Relaxed structures: BZrN2Cl

In BZrN2Cl, one N atom in 10 was replaced by C, O or S. All runs used one cell of 25 atoms, in which the atoms and the lattice relaxed.

C substituting for N in BZrN2Cl (I-4m2), 1 in 10, spin-polarized, relaxed in r2SCAN (VASP):
25
Lattice="1.9625 -6.0174 -4.4441 -1.9625 6.0174 -4.4441 5.8819 2.0039 4.4441" pbc="T T T"
Zr 0.007 2.035 -6.618
N 0.026 0.039 -5.793
Cl 1.966 -2.04 -4.459
B 0.025 0.018 -4.454
B 3.896 -0.019 -4.454
Cl 1.956 2.039 -4.459
B 0.01 4.028 -4.445
N 3.914 -4.031 -3.103
N 0.022 -0.014 -3.111
N 3.9 0.013 -3.111
N 0.007 4.03 -3.103
N 3.921 4.01 -3.033
Zr 1.961 -0.001 -2.196
Zr 5.876 0.076 -2.246
Zr 1.952 3.981 -2.174
C 5.883 -2.007 -1.374
N 1.971 -1.987 -1.342
N 1.95 1.986 -1.342
N 1.933 5.977 -1.349
Cl 3.94 0.011 -0.035
B 1.949 1.988 -0.001
Cl 3.921 4.01 -0.035
B 5.883 -2.007 0.08
Zr 3.928 1.927 2.198
Cl 5.864 1.992 4.409

C substituting for N in BZrN2Cl (I-4m2), 1 in 10, spin-polarized, relaxed in PBEsol (VASP):
25
Lattice="1.9502 -5.9583 -4.4301 -1.9502 5.9583 -4.4301 5.8431 1.9835 4.4301" pbc="T T T"
Zr 0.007 2.012 -6.603
N 0.025 0.035 -5.785
Cl 1.953 -2.022 -4.449
B 0.024 0.018 -4.44
B 3.872 -0.019 -4.44
Cl 1.942 2.021 -4.449
B 0.004 3.985 -4.433
N 3.891 -3.988 -3.084
N 0.021 -0.013 -3.09
N 3.875 0.011 -3.09
N 0.005 3.987 -3.084
N 3.894 3.97 -3.008
Zr 1.948 -0.001 -2.19
Zr 5.837 0.066 -2.24
Zr 1.938 3.945 -2.173
N 1.953 -1.969 -1.351
C 5.845 -1.988 -1.374
N 1.943 1.967 -1.351
N 1.921 5.921 -1.355
Cl 3.912 0.004 -0.033
B 1.942 1.972 -0.003
Cl 3.894 3.97 -0.023
B 5.845 -1.988 0.082
Zr 3.902 1.916 2.19
Cl 5.827 1.978 4.397

O substituting for N in BZrN2Cl (I-4m2), 1 in 10, spin-polarized, relaxed in r2SCAN (VASP):
25
Lattice="1.9715 -6.0368 -4.3959 -1.9715 6.0368 -4.3959 5.9029 2.0086 4.3959" pbc="T T T"
Zr 0.021 2.059 -6.571
N -0.007 0.066 -5.752
Cl 1.962 -2.071 -4.429
B -0.008 0.025 -4.411
B 3.944 -0.027 -4.411
Cl 1.974 2.069 -4.429
B -0.037 4.031 -4.394
N 3.939 -4.046 -3.053
N 0.032 -0.016 -3.071
N 3.904 0.014 -3.071
N -0.003 4.043 -3.053
N 3.934 4.022 -3.047
Zr 1.968 -0.001 -2.178
Zr 5.885 0.12 -2.217
Zr 1.944 3.976 -2.175
N 1.972 5.969 -1.356
N 1.939 -1.995 -1.338
O 5.905 -2.015 -1.274
N 1.997 1.993 -1.338
Cl 7.846 -3.987 -0.029
B 5.905 -2.015 0.027
Cl 3.964 -0.044 -0.029
B 2.002 2.003 0.002
Cl 3.934 4.022 0.074
Zr 3.954 1.886 2.178

O substituting for N in BZrN2Cl (I-4m2), 1 in 10, spin-polarized, relaxed in PBEsol (VASP) (doubtful):
25
Lattice="1.9335 -6.0295 -4.3812 -1.9335 6.0295 -4.3812 5.8055 2.0115 4.3812" pbc="T T T"
Zr 0.003 2.076 -6.527
N 0.014 0.064 -5.739
Cl 1.887 -2.063 -4.414
B 3.879 -0.066 -4.389
B -0.009 0.067 -4.389
Cl 1.982 2.064 -4.414
B -0.021 4.028 -4.378
N 3.871 4.021 -3.058
N 3.883 -4.031 -3.027
N -0.002 0.03 -3.04
N 3.872 -0.029 -3.04
N -0.013 4.032 -3.027
Zr 5.797 0.145 -2.16
Zr 1.935 0.001 -2.148
Zr 1.934 3.954 -2.146
N 1.923 5.966 -1.358
N 1.924 -1.982 -1.342
O 5.804 -2.008 -1.321
N 1.946 1.983 -1.342
Cl 7.686 -4.015 -0.033
B 5.804 -2.008 -0.008
Cl 3.923 -0.002 -0.033
B 1.958 2.003 0.004
Cl 3.871 4.021 -0.037
Zr 3.878 1.867 2.222

S substituting for N in BZrN2Cl (I-4m2), 1 in 10, relaxed in r2SCAN (VASP):
25
Lattice="1.8458 -6.5626 -4.4838 -1.8458 6.5626 -4.4838 5.5858 2.2037 4.4838" pbc="T T T"
Zr 0.016 2.362 -6.485
N 0.038 0.2 -5.823
Cl 1.775 -2.175 -4.583
Cl 1.945 2.184 -4.583
B 3.698 -0.1 -4.482
B 0.022 0.109 -4.482
B 0.088 4.454 -4.514
N 3.65 -4.467 -3.168
N 0.07 4.477 -3.168
N 3.715 0.041 -3.142
N 3.73 4.388 -3.075
Zr 5.62 0.51 -2.224
Zr 1.86 0.005 -2.084
Zr 1.859 4.21 -2.001
S 5.576 -2.175 -1.605
N 1.923 -2.111 -1.369
N 1.798 2.12 -1.369
N 1.837 6.372 -1.339
Cl 3.809 0.149 -0.061
Cl 3.73 4.388 -0.1
Cl 3.652 8.627 -0.061
B 1.787 2.118 -0.031
B 5.576 -2.175 0.098
N 5.592 2.172 1.342
Zr 3.686 1.703 2.26

S substituting for N in BZrN2Cl (I-4m2), 1 in 10, relaxed in PBEsol (VASP):
25
Lattice="1.8305 -6.4863 -4.4718 -1.8305 6.4863 -4.4718 5.5401 2.1782 4.4718" pbc="T T T"
Zr 0.014 2.334 -6.469
N 0.037 0.208 -5.818
Cl 1.75 -2.152 -4.573
Cl 1.94 2.161 -4.573
B 3.672 -0.115 -4.468
B 0.018 0.125 -4.468
B 0.086 4.403 -4.503
N 3.621 -4.413 -3.15
N 0.069 4.423 -3.15
N 3.688 0.03 -3.121
N 3.7 4.337 -3.059
Zr 5.574 0.496 -2.21
Zr 1.845 0.005 -2.075
Zr 1.845 4.162 -1.997
S 5.53 -2.149 -1.618
N 1.908 -2.084 -1.377
N 1.782 2.094 -1.377
N 1.823 6.288 -1.346
Cl 3.782 0.15 -0.064
Cl 3.7 4.337 -0.09
Cl 3.618 8.524 -0.064
B 1.774 2.093 -0.031
B 5.53 -2.149 0.093
N 5.542 2.158 1.35
Zr 3.657 1.692 2.261
